Relaxed structures: Fm-3m CaTe(100) on P63mc BeO(11-20)

1 cell of CaTe(100) on 1 of BeO(11-20), with [01-1] along [0001]; the film is strained by +3.6% and −2.9% in the plane and +0.1% along its normal. The learned potential PET-MAD placed the film on the substrate, for up to three pairs of terminations. DFT then relaxed up to 6 Å on each side of the interface, with the rest of the substrate held and the rest of the film rigid, and the same atoms of each slab alone.

The interface (24 Be, 6 Ca, 24 O and 6 Te atoms), relaxed in r2SCAN+rVV10:
60
Lattice="4.3662 0 0 0 4.657 0 0 0 48" pbc="T T F"
O 2.756 0.756 7.406
O 0.573 3.904 7.407
Be 4.259 0.61 7.587
Be 2.075 4.052 7.587
O 0.538 1.551 8.702
Be 2.186 1.57 8.67
Be 0.002 3.09 8.67
O 2.72 3.108 8.701
O 2.716 0.781 10.059
Be 4.362 0.772 10.075
O 0.533 3.877 10.06
Be 2.179 3.886 10.076
O 0.533 1.552 11.397
Be 2.183 1.552 11.397
Be 0 3.105 11.397
O 2.716 3.105 11.397
Be 0 0.776 12.741
O 2.716 0.776 12.741
O 0.533 3.881 12.741
Be 2.183 3.881 12.741
O 0.533 1.552 14.086
Be 2.183 1.552 14.086
Be 0 3.105 14.086
O 2.716 3.105 14.086
Be 0 0.776 15.43
O 2.716 0.776 15.43
O 0.533 3.881 15.43
Be 2.183 3.881 15.43
O 0.533 1.552 16.774
Be 2.183 1.552 16.774
Be 0 3.105 16.774
O 2.716 3.105 16.774
Be 0 0.781 18.126
O 2.718 0.774 18.122
O 0.537 3.886 18.108
Be 2.186 3.88 18.119
Be 0 3.106 19.419
O 2.722 3.099 19.448
Be 2.186 1.545 19.471
O 0.533 1.555 19.473
O 2.715 0.75 20.84
O 0.546 3.898 20.79
Be 2.192 3.868 20.847
Be 4.361 0.769 20.867
Be 4.251 2.949 21.826
O 0.556 1.62 22.148
Be 2.11 1.614 22.084
O 2.77 3.022 22.073
Te 2.277 0.175 24.715
Ca 0.074 2.39 24.757
Ca 2.276 0.234 27.885
Te 0.092 2.56 27.894
Te 2.273 0.225 31.058
Ca 0.09 2.554 31.058
Ca 2.273 0.225 34.24
Te 0.09 2.554 34.24
Te 2.274 0.225 37.388
Ca 0.095 2.556 37.44
Ca 2.28 0.224 40.479
Te 0.095 2.552 40.644

The strained slab of Fm-3m CaTe(100) alone (6 Ca and 6 Te atoms), relaxed in r2SCAN+rVV10:
12
Lattice="4.3662 0 0 0 4.657 0 0 0 30.24" pbc="T T F"
Te 2.272 0.193 7.125
Ca 0.089 2.523 7.293
Ca 2.27 0.195 10.326
Te 0.085 2.523 10.381
Te 2.261 0.195 13.529
Ca 0.078 2.524 13.529
Ca 2.261 0.195 16.711
Te 0.078 2.524 16.711
Te 2.263 0.195 19.859
Ca 0.084 2.526 19.91
Ca 2.268 0.194 22.95
Te 0.084 2.522 23.115
